Relaxed structures from a DFT study of Mg on Si's site in SiC (F-43m)

They can include metastable forms and reference structures, such as a clean host or a free molecule. Learned potentials proposed many of the starting structures, and made any amorphous part.

A periodic cell (C128MgSi127, net moment 2 μB), relaxed in r2SCAN:
256
Lattice="-8.7134 8.7134 8.7134 8.7134 -8.7134 8.7134 8.7134 8.7134 -8.7134" pbc="T T T"
Si 8.711 8.713 -8.712
C 7.622 7.63 -7.618
Si 8.71 6.535 -6.535
Si 6.534 8.716 -6.532
C 5.445 7.624 -5.445
C 9.797 7.62 -5.445
C 5.445 11.98 -5.444
Si 6.534 6.534 -4.357
Si 10.877 6.521 -4.356
Si 4.356 8.713 -4.356
C 3.268 3.267 -3.266
C 7.62 3.265 -3.266
C 11.979 3.267 -3.268
C 5.445 5.445 -3.266
C 9.791 5.435 -3.268
C 3.268 7.623 -3.266
C 7.623 7.624 -3.268
C 5.444 9.803 -3.268
C 3.267 11.982 -3.267
Si 4.356 2.178 -2.178
Si 8.712 2.179 -2.178
Si 13.072 2.18 -2.181
Si 6.534 4.356 -2.178
Si 10.889 4.356 -2.18
Si 4.357 6.536 -2.179
Si 8.712 6.533 -2.18
Si 2.179 8.714 -2.176
Si 6.536 8.716 -2.181
Si 4.355 10.892 -2.178
Si 2.181 13.076 -2.175
C 3.266 1.089 -1.09
C 7.623 1.089 -1.086
C 16.336 1.089 -1.089
C 5.445 3.267 -1.086
C 9.802 3.267 -1.09
C 3.265 5.448 -1.091
C 7.623 5.446 -1.09
C 11.977 5.441 -1.086
C 5.445 7.629 -1.093
C 9.796 7.621 -1.086
C 3.268 9.803 -1.088
C 1.109 11.984 -1.07
C 5.445 11.98 -1.089
Si 13.071 0.001 -0.001
Si 2.165 2.173 -0.009
Si 6.534 2.178 0.002
Si 10.902 2.184 -0.009
Si 4.353 4.359 -0.004
Si 8.717 4.362 -0.003
Si 2.175 6.537 0
Si 6.54 6.547 -0.009
Si 4.356 8.716 -0.001
Si 2.184 10.893 0.007
Si 0.002 13.073 0.001
Si 4.355 13.068 0.001
Si 2.177 15.248 0.001
C 3.265 -1.091 1.09
C 1.085 1.088 1.09
C 5.441 1.085 1.087
C 9.822 1.084 1.071
C 14.158 1.09 1.09
C -1.09 3.267 1.09
C 3.246 3.273 1.071
C 7.627 3.271 1.087
C 11.982 3.269 1.09
C 1.084 5.448 1.087
C 9.803 5.447 1.09
C 5.44 5.467 1.071
C 3.264 7.628 1.087
C 7.624 7.627 1.09
C 1.087 9.803 1.088
C 5.446 9.803 1.09
C 3.272 11.98 1.095
C 1.09 14.161 1.093
Si 2.172 -0.005 2.179
Si 6.518 -0.029 2.16
Si 10.899 -0.003 2.177
Si -0.002 2.178 2.179
Si 4.326 2.162 2.16
Si 8.741 2.195 2.16
Si 13.07 2.179 2.179
Si -2.179 4.354 2.181
Si 2.169 4.359 2.177
Si 6.55 4.386 2.16
Si 10.896 4.362 2.18
Si -0.004 6.538 2.178
Si 4.353 6.543 2.177
Si 8.717 6.54 2.18
Si 2.174 8.716 2.178
Si 6.534 8.714 2.179
Si -0.003 10.892 2.175
Si 4.358 10.892 2.182
Si 2.177 13.068 2.179
C 7.765 0.947 3.121
C 5.303 3.41 3.121
C 7.624 -3.269 3.268
C 5.437 -1.097 3.269
C 9.821 -1.109 3.262
C -1.09 1.09 3.27
C 3.259 1.082 3.269
C 11.981 1.089 3.268
C 1.087 3.268 3.268
C 9.809 3.275 3.269
C -1.09 5.446 3.268
C 3.246 5.466 3.262
C 7.631 5.453 3.269
C -3.267 7.626 3.267
C 1.083 7.63 3.267
C 5.444 7.625 3.268
C -1.092 9.804 3.266
C 3.266 9.802 3.268
C 7.622 9.803 3.27
C -3.267 11.98 3.266
C 1.086 11.979 3.267
C -1.092 14.157 3.267
C 3.262 14.155 3.268
Si 4.355 -4.356 4.357
Si 8.713 -4.357 4.357
Si 6.533 -2.179 4.357
Si 10.902 -2.19 4.362
Si -0.001 -0.001 4.357
Si 4.334 -0.021 4.377
Si 8.736 -0.024 4.372
Si -2.18 2.178 4.357
Si 2.176 2.177 4.357
Mg 6.534 2.178 4.374
Si 10.892 2.179 4.357
Si -4.358 4.357 4.357
Si -0.002 4.357 4.357
Si 4.332 4.38 4.372
Si 8.733 4.378 4.378
Si -2.18 6.536 4.356
Si 2.166 6.546 4.362
Si 6.535 6.536 4.357
Si -4.353 8.719 4.356
Si -0.005 8.717 4.357
Si 4.355 8.714 4.357
Si -2.18 10.892 4.356
Si 2.176 10.892 4.356
Si -4.354 13.066 4.357
Si -0.006 13.065 4.356
C 7.622 -5.445 5.445
C 5.443 -3.268 5.447
C 9.802 -3.269 5.447
C 3.236 -1.12 5.447
C 7.622 -1.093 5.448
C 1.088 1.088 5.447
C 9.805 1.09 5.448
C -1.09 3.267 5.445
C 3.263 3.267 5.448
C -3.268 5.446 5.446
C 1.086 5.447 5.447
C 5.446 5.45 5.448
C 9.832 5.477 5.447
C -5.436 7.635 5.446
C -1.091 7.625 5.447
C 3.266 7.626 5.447
C 7.624 7.625 5.447
C -3.266 9.805 5.447
C 1.087 9.803 5.447
C 5.445 9.802 5.445
C 5.328 0.972 5.536
C 7.74 3.384 5.536
Si 6.533 -4.356 6.535
Si 10.89 -4.358 6.535
Si 4.349 -2.182 6.538
Si 8.711 -2.18 6.538
Si 2.174 -0.006 6.538
Si 6.514 -0.008 6.54
Si 0 2.178 6.535
Si 4.348 2.159 6.54
Si 8.72 2.198 6.54
Si -2.181 4.354 6.532
Si 2.176 4.356 6.538
Si 6.554 4.364 6.54
Si -4.357 6.537 6.534
Si -0.003 6.534 6.535
Si 4.356 6.537 6.538
Si 8.718 6.539 6.538
Si -6.535 8.714 6.534
Si -2.18 8.714 6.536
Si 2.178 8.715 6.535
Si 6.534 8.713 6.535
C 5.445 -5.446 7.624
C 9.796 -5.446 7.62
C 7.623 -3.269 7.626
C 5.442 -1.11 7.643
C 9.801 -1.089 7.624
C -1.09 1.09 7.624
C 3.245 1.086 7.643
C 7.622 1.091 7.617
C 1.086 3.267 7.626
C 5.446 3.266 7.617
C -5.442 5.449 7.627
C -1.09 5.441 7.62
C 3.267 5.446 7.624
C 7.626 5.467 7.643
C -7.622 7.629 7.627
C -3.269 7.624 7.624
C 1.09 7.622 7.622
C 5.445 7.626 7.626
C 3.271 9.803 7.62
Si 6.534 -6.535 8.713
Si 4.357 -4.357 8.715
Si 8.71 -4.358 8.713
Si 2.178 -2.178 8.714
Si 6.533 -2.185 8.721
Si -0.001 0.002 8.715
Si 4.352 -0.003 8.714
Si 8.708 0.004 8.708
Si -2.18 2.178 8.713
Si 2.17 2.177 8.721
Si 6.534 2.178 8.705
Si -0.002 4.354 8.713
Si 4.359 4.353 8.708
Si -2.185 6.523 8.704
Si 2.179 6.533 8.713
Si 6.535 6.542 8.721
Si -4.363 8.708 8.71
Si 0.001 8.711 8.71
C 5.446 -3.273 9.809
C 3.265 -1.091 9.806
C 7.623 -1.089 9.802
C 1.082 1.09 9.809
C 5.445 1.089 9.8
C -1.091 3.267 9.803
C 3.267 3.268 9.802
C 7.623 3.267 9.8
C -3.27 5.443 9.803
C 1.091 5.442 9.801
C 5.445 5.445 9.802
C -1.085 7.603 9.785
C 3.27 7.622 9.801
Si 4.358 -2.178 10.892
Si 2.178 0.002 10.892
Si 6.534 0.002 10.889
Si -0.004 2.179 10.895
Si 4.357 2.178 10.889
Si -2.18 4.356 10.893
Si 2.18 4.354 10.891
Si 6.534 4.355 10.889
Si -4.363 6.53 10.893
Si 0.002 6.527 10.891
Si 4.359 6.532 10.891
C 3.271 -3.264 11.981
C 1.092 -1.085 11.981
C 3.268 1.091 11.98
C -3.267 3.268 11.983
C 1.089 3.268 11.982
C 3.272 5.44 11.981
Si 2.191 -2.164 13.071
Si 0 0 13.071
Si -2.18 2.178 13.071
Si 2.178 2.178 13.07
C 1.088 1.09 14.159
Si -0.004 2.177 15.246

A periodic cell (C128MgSi127, charge -1, net moment 1 μB), relaxed in r2SCAN:
256
Lattice="-8.7134 8.7134 8.7134 8.7134 -8.7134 8.7134 8.7134 8.7134 -8.7134" pbc="T T T"
C 7.624 7.624 -7.624
Si 6.537 8.712 -6.538
C 5.447 7.622 -5.449
C 9.801 7.624 -5.446
Si 6.538 6.531 -4.36
C 3.266 3.268 -3.267
C 7.624 3.268 -3.268
C 11.981 3.268 -3.268
C 5.447 5.443 -3.27
C 9.801 5.445 -3.268
C 7.626 7.622 -3.27
C 5.464 9.799 -3.286
Si 4.353 2.177 -2.175
Si 2.177 4.357 -2.178
Si 6.537 4.354 -2.179
Si 10.892 4.356 -2.182
Si 4.358 6.53 -2.18
Si 8.715 6.532 -2.179
Si 6.539 8.711 -2.18
Si 4.376 10.912 -2.199
C 3.416 9.653 -1.238
C 3.264 1.089 -1.087
C 7.624 1.09 -1.089
C 11.978 1.091 -1.089
C 1.09 3.268 -1.086
C 5.445 3.268 -1.088
C 9.802 3.267 -1.09
C 14.157 3.266 -1.089
C 3.267 5.446 -1.089
C 7.628 5.441 -1.089
C 11.979 5.445 -1.089
C 5.464 7.605 -1.093
Si 8.716 0.004 0
Si 13.066 0.003 -0.001
Si 2.177 2.178 0.001
Si 6.534 2.178 0
Si 10.89 2.179 0
Si -0.001 4.359 0.001
Si 4.355 4.357 0
Si 8.716 4.353 0.001
Si 13.065 4.353 0
Si 2.176 6.539 0.001
Si 6.544 6.525 0.005
Si -0.012 8.707 0.028
Si 4.376 8.693 0.021
Mg 2.158 10.911 0.019
Si 6.53 10.893 0.001
Si 2.178 15.239 0
Si 0 17.423 -0.001
C 3.267 -1.09 1.09
C 7.632 -1.079 1.089
C 11.979 -1.089 1.09
C 1.089 1.088 1.089
C 5.444 1.089 1.088
C 9.804 1.092 1.09
C 14.158 1.089 1.09
C -1.09 3.268 1.089
C 3.264 3.268 1.087
C 7.623 3.267 1.09
C 11.977 3.265 1.09
C 1.087 5.447 1.091
C 5.444 5.445 1.09
C 9.802 5.446 1.09
C 3.265 7.62 1.096
C 7.624 7.625 1.09
C 5.449 9.804 1.096
C -1.085 11.978 1.086
C 1.091 14.154 1.086
C 0.987 9.679 1.19
C 3.389 12.081 1.19
Si 4.361 -2.178 2.182
Si 8.712 -2.176 2.178
Si 2.178 -0.004 2.178
Si 6.535 0.001 2.178
Si 10.891 0 2.179
Si 0.002 2.179 2.176
Si 4.351 2.178 2.175
Si 8.713 2.179 2.181
Si 13.069 2.178 2.179
Si 2.176 4.359 2.178
Si 6.532 4.356 2.179
Si 10.89 4.356 2.181
Si -0.006 6.535 2.184
Si 4.353 6.535 2.182
Si 8.713 6.537 2.179
Si -2.18 8.708 2.182
Si 2.15 8.707 2.189
Si 6.534 8.716 2.182
Si 0.001 10.863 2.177
Si 4.362 10.919 2.189
Si -2.171 13.063 2.172
Si 2.206 13.068 2.177
Si 0.006 15.239 2.172
C 7.628 -3.264 3.272
C 3.269 -3.247 3.289
C 5.448 -1.084 3.271
C 9.801 -1.089 3.267
C -1.085 1.089 3.263
C 3.265 1.088 3.267
C 7.621 1.09 3.265
C 11.98 1.089 3.268
C 1.088 3.268 3.268
C 5.435 3.267 3.259
C 9.8 3.269 3.269
C -1.094 5.441 3.272
C 3.265 5.443 3.27
C 7.62 5.449 3.263
C 1.088 7.596 3.296
C 5.444 7.625 3.268
C -1.111 9.8 3.289
C 3.267 9.802 3.268
C -3.268 11.981 3.268
C 1.091 11.978 3.263
C -1.088 14.157 3.266
Si 10.886 -2.188 4.347
Si -2.17 2.183 4.347
Si 6.523 2.181 4.348
Si 2.178 10.891 4.348
Si 0.006 13.063 4.348
Si 4.361 -4.353 4.358
Si 8.712 -4.357 4.359
Si 2.18 -2.173 4.363
Si 6.535 -2.176 4.36
Si 0.002 -0.002 4.354
Si 4.356 0.001 4.36
Si 8.709 0.003 4.357
Si 13.071 -0.002 4.352
Si 2.178 2.178 4.357
Si 10.89 2.179 4.361
Si -0.001 4.357 4.359
Si 4.354 4.356 4.356
Si 8.707 4.362 4.357
Si -2.182 6.534 4.36
Si 2.174 6.526 4.368
Si 6.532 6.537 4.356
Si -4.359 8.713 4.36
Si -0.005 8.708 4.358
Si 4.351 8.718 4.353
Si -2.185 10.888 4.363
C 9.801 -3.269 5.447
C 7.623 -1.088 5.447
C 11.984 -1.108 5.428
C 1.088 1.089 5.446
C 5.443 1.089 5.445
C 9.795 1.09 5.442
C -1.089 3.268 5.447
C 3.267 3.266 5.447
C 7.595 3.268 5.418
C 11.979 3.274 5.442
C -3.27 5.446 5.447
C 5.44 5.449 5.443
C 9.801 5.474 5.418
C -5.447 7.626 5.445
C 3.266 7.623 5.448
C 7.62 7.629 5.443
C 1.088 9.802 5.445
C 5.446 9.803 5.448
C 7.632 -5.447 5.456
C 5.448 -3.265 5.451
C 3.265 -1.083 5.453
C 1.089 5.437 5.456
C -1.093 7.621 5.451
C -3.275 9.803 5.453
Si 8.716 -6.536 6.54
Si 6.535 -4.357 6.537
Si 4.356 -2.176 6.537
Si 8.709 -2.178 6.538
Si 2.178 0.003 6.539
Si 6.538 0.005 6.54
Si 10.87 -0.021 6.515
Si -0.002 2.178 6.536
Si 4.359 2.179 6.537
Si 8.702 2.205 6.529
Si -2.18 4.36 6.538
Si 2.178 4.353 6.54
Si 6.533 4.36 6.53
Si 10.864 4.367 6.529
Si -4.362 6.531 6.54
Si -0.001 6.533 6.537
Si 4.354 6.537 6.535
Si 8.709 6.536 6.53
Si -6.537 8.71 6.537
Si -2.182 8.713 6.537
Si 2.177 8.714 6.532
Si 6.531 8.715 6.535
Si 0 10.891 6.532
Si 4.355 10.892 6.532
C 9.701 3.368 7.502
C 7.624 -7.625 7.626
C 7.621 -3.27 7.626
C 1.088 -1.089 7.625
C 5.443 -1.09 7.625
C 9.795 -1.094 7.626
C -1.09 1.089 7.624
C 3.267 1.091 7.627
C 7.623 1.088 7.624
C -3.264 3.274 7.626
C 1.088 3.265 7.627
C 5.446 3.268 7.624
C -5.446 5.445 7.624
C -1.088 5.448 7.626
C 3.267 5.445 7.626
C 7.602 5.467 7.622
C -3.268 7.626 7.625
C 1.089 7.625 7.625
C 5.438 7.631 7.626
C 9.801 7.623 7.624
Si 6.534 -6.535 8.713
Si 2.178 -2.179 8.714
Si 6.523 -2.188 8.717
Si -0.002 0 8.714
Si 4.359 0.001 8.714
Si 2.178 2.179 8.714
Si 6.543 2.178 8.713
Si -4.351 4.367 8.741
Si -0.003 4.356 8.715
Si 4.359 4.356 8.713
Si 8.714 4.355 8.685
Si -2.17 6.546 8.717
Si 2.177 6.535 8.713
Si 6.528 6.54 8.711
Si -4.359 8.71 8.714
C 5.435 -3.277 9.802
C 3.267 -1.088 9.802
C 7.595 -1.117 9.803
C 1.088 1.092 9.801
C 5.446 1.088 9.804
C -1.091 3.269 9.804
C 3.267 3.267 9.802
C 1.088 5.446 9.803
C 5.445 5.445 9.803
C -3.241 5.474 9.804
Si 6.532 -4.357 10.892
Si 4.354 -2.18 10.892
Si 2.178 0.004 10.888
Si -0.003 2.179 10.892
Si 4.359 2.177 10.891
Si -2.18 4.362 10.898
Si 2.177 4.353 10.889
Si 4.357 6.532 10.889
C 5.444 -5.445 11.98
C 3.265 -3.265 11.979
C 1.089 -1.079 11.972
C 5.44 -1.092 11.984
C -1.088 1.09 11.984
C 3.267 1.09 11.981
C -3.241 3.268 12.009
C 1.088 3.267 11.981
C 3.267 5.441 11.976
Si 4.353 -4.354 13.071
Si 2.174 -2.168 13.061
Si -0.001 0.001 13.069
Si -2.17 2.181 13.081
Si 2.177 2.178 13.07
Si 4.357 4.354 13.067
C 1.089 1.089 14.161

A periodic cell (C128MgSi127, charge -2), relaxed in r2SCAN:
256
Lattice="-8.7134 8.7134 8.7134 8.7134 -8.7134 8.7134 8.7134 8.7134 -8.7134" pbc="T T T"
C 7.623 7.625 -7.624
Si 6.537 8.711 -6.536
Si 6.538 6.531 -4.361
Si 4.36 8.709 -4.355
Si 4.349 13.063 -4.347
C 3.266 3.268 -3.267
C 7.623 3.267 -3.266
C 11.981 3.268 -3.268
C 5.449 5.44 -3.271
C 9.802 5.446 -3.266
C 7.629 7.62 -3.271
C 5.471 9.802 -3.294
C 3.266 11.98 -3.266
Si 4.351 2.178 -2.174
Si 2.178 4.361 -2.177
Si 6.537 4.355 -2.18
Si 10.892 4.355 -2.182
Si 4.36 6.536 -2.183
Si 8.714 6.531 -2.18
Si 2.207 8.714 -2.177
Si 6.532 8.709 -2.183
Si 4.355 10.862 -2.177
C 3.377 9.692 -1.199
C 3.264 1.088 -1.086
C 7.624 1.09 -1.089
C 11.977 1.091 -1.089
C 1.09 3.268 -1.086
C 5.444 3.268 -1.088
C 9.804 3.265 -1.089
C 14.158 3.267 -1.089
C 3.267 5.447 -1.09
C 7.632 5.436 -1.088
C 11.979 5.445 -1.089
C 1.088 7.625 -1.088
C 5.471 7.598 -1.089
C 7.622 9.802 -1.09
C 5.444 11.98 -1.088
C 3.266 14.158 -1.088
Si 8.716 0.004 0.001
Si 13.065 0.004 0
Si 2.177 2.178 0.001
Si 6.534 2.178 0.001
Si 10.891 2.178 0.001
Si 0 4.361 0.002
Si 4.354 4.361 -0.001
Si 8.716 4.353 0
Si 13.065 4.353 0.001
Si 2.177 6.548 0
Si 6.541 6.527 -0.004
Si -0.001 8.714 0.03
Si 4.355 8.714 -0.029
Si 8.708 8.714 -0.001
Mg 2.177 10.892 0
Si 6.521 10.892 0
Si 4.355 13.069 0.03
Si 2.177 15.236 0
Si 0 17.422 -0.001
C 3.267 -1.09 1.091
C 7.632 -1.08 1.089
C 11.979 -1.089 1.09
C 1.09 1.088 1.087
C 5.444 1.089 1.089
C 9.804 1.091 1.09
C 14.158 1.09 1.09
C -1.09 3.268 1.089
C 3.264 3.268 1.087
C 7.623 3.267 1.09
C 11.977 3.265 1.09
C 1.087 5.447 1.091
C 5.445 5.445 1.089
C 9.802 5.445 1.09
C 3.266 7.625 1.089
C 7.624 7.624 1.089
C 5.443 9.803 1.089
C -1.089 11.98 1.089
C 1.088 14.158 1.089
C 0.977 9.692 1.2
C 3.377 12.091 1.2
Si 4.36 -2.18 2.184
Si 8.714 -2.175 2.181
Si 2.178 -0.005 2.178
Si 6.537 0.002 2.181
Si 10.892 0.001 2.183
Si 0.003 2.178 2.175
Si 4.351 2.179 2.175
Si 8.713 2.179 2.183
Si 13.068 2.177 2.183
Si 2.176 4.361 2.178
Si 6.53 4.358 2.177
Si 10.889 4.355 2.183
Si -0.006 6.536 2.184
Si 4.349 6.544 2.172
Si 8.71 6.538 2.177
Si -2.178 8.709 2.184
Si 2.147 8.714 2.178
Si 6.525 8.72 2.172
Si 0 10.862 2.178
Si 4.355 10.921 2.178
Si -2.171 13.063 2.172
Si 2.207 13.069 2.178
Si 0.006 15.24 2.172
C 7.629 -3.264 3.272
C 3.267 -3.241 3.295
C 1.088 -1.089 3.268
C 5.449 -1.084 3.272
C 9.802 -1.09 3.267
C 14.162 -1.093 3.262
C -1.081 1.09 3.259
C 3.266 1.089 3.268
C 7.623 1.089 3.267
C 11.981 1.088 3.269
C -3.268 3.267 3.267
C 1.089 3.268 3.268
C 5.435 3.267 3.259
C 9.8 3.268 3.269
C -1.094 5.44 3.272
C 3.266 5.445 3.268
C 7.619 5.45 3.263
C 1.088 7.598 3.295
C 5.442 7.626 3.266
C -1.117 9.802 3.295
C 3.266 9.803 3.267
C -3.269 11.98 3.268
C 1.088 11.98 3.267
C -1.088 14.157 3.266
Si 10.895 -2.186 4.35
Si -2.172 2.174 4.35
Si 6.526 2.182 4.35
Si 4.349 8.72 4.348
Si 2.177 10.892 4.345
Si 0.005 13.063 4.348
Si 4.36 -4.352 4.356
Si 8.714 -4.355 4.361
Si 2.181 -2.171 4.365
Si 6.538 -2.174 4.362
Si 0.001 -0.002 4.354
Si 4.357 0.002 4.361
Si 8.719 0.007 4.366
Si 2.177 2.178 4.357
Si 10.891 2.178 4.37
Si -0.003 4.355 4.361
Si 4.354 4.358 4.354
Si 8.708 4.361 4.359
Si -2.184 6.531 4.362
Si 2.173 6.527 4.365
Si 6.529 6.539 4.353
Si -4.36 8.711 4.361
Si -0.006 8.709 4.356
Si -2.187 10.888 4.365
C 9.802 -3.268 5.446
C 7.625 -1.087 5.449
C 11.98 -1.116 5.42
C 1.088 1.09 5.447
C 5.444 1.089 5.446
C 9.802 1.089 5.448
C -1.09 3.267 5.446
C 3.267 3.267 5.447
C 7.596 3.268 5.42
C -3.271 5.444 5.449
C 5.439 5.45 5.442
C 9.801 5.472 5.42
C -5.448 7.625 5.446
C 3.266 7.624 5.447
C 7.619 7.63 5.442
C 1.087 9.801 5.445
C 5.445 9.803 5.447
C 7.632 -5.447 5.456
C 5.449 -3.264 5.452
C 3.266 -1.08 5.456
C 1.089 5.436 5.456
C -1.094 7.62 5.452
C -3.278 9.803 5.456
Si 8.716 -6.535 6.54
Si 6.537 -4.355 6.537
Si 4.357 -2.175 6.537
Si 8.719 -2.17 6.542
Si 2.178 0.004 6.54
Si 6.543 0.007 6.542
Si -0.006 2.177 6.537
Si 4.36 2.179 6.537
Si 8.713 2.208 6.536
Si -2.188 4.35 6.542
Si 2.177 4.353 6.54
Si 6.535 4.361 6.531
Si 10.861 4.356 6.536
Si -4.365 6.526 6.542
Si -0.003 6.531 6.537
Si 4.354 6.538 6.534
Si 8.708 6.533 6.531
Si -6.537 8.709 6.537
Si -2.183 8.711 6.537
Si 2.176 8.714 6.531
Si 6.53 8.715 6.534
Si 0 10.89 6.531
Si 4.354 10.893 6.531
C 9.691 3.378 7.514
C 7.624 -7.625 7.626
C 7.623 -3.268 7.625
C 1.088 -1.089 7.626
C 5.444 -1.09 7.625
C 3.267 1.091 7.627
C 7.624 1.089 7.625
C 1.087 3.265 7.627
C 5.446 3.268 7.624
C -1.09 5.446 7.625
C 3.267 5.445 7.626
C 7.596 5.472 7.624
C -3.268 7.625 7.625
C 1.089 7.625 7.624
C 5.435 7.633 7.626
C 9.8 7.623 7.624
Si 6.534 -6.535 8.714
Si 2.177 -2.178 8.714
Si 6.526 -2.186 8.718
Si 4.36 0.001 8.715
Si 2.177 2.178 8.714
Si 6.547 2.178 8.714
Si -0.006 4.355 8.715
Si 4.36 4.355 8.713
Si 8.713 4.356 8.684
Si -2.172 6.542 8.718
Si 2.177 6.535 8.714
Si 6.526 6.542 8.71
Si -4.359 8.709 8.715
C 5.435 -3.277 9.802
C 3.267 -1.089 9.802
C 7.596 -1.116 9.803
C 1.087 1.091 9.801
C 5.446 1.088 9.804
C -1.091 3.268 9.804
C 3.267 3.265 9.801
C 1.088 5.445 9.802
C 5.444 5.446 9.803
C -3.242 5.472 9.803
Si 6.53 -4.359 10.894
Si 4.354 -2.182 10.894
Si 2.177 0.004 10.888
Si -0.006 2.179 10.891
Si 4.36 2.177 10.891
Si -2.181 4.361 10.897
Si 2.178 4.353 10.888
Si 4.357 6.531 10.891
C 3.266 -3.267 11.981
C 1.089 -1.08 11.972
C 5.439 -1.093 11.985
C -1.09 1.09 11.982
C 3.267 1.09 11.981
C -3.242 3.268 12.008
C 1.088 3.267 11.981
C 3.266 5.436 11.972
Si 2.173 -2.171 13.063
Si -0.003 0.002 13.067
Si -2.172 2.182 13.078
Si 2.177 2.178 13.071
Si 4.357 4.355 13.067
C 1.089 1.089 14.16
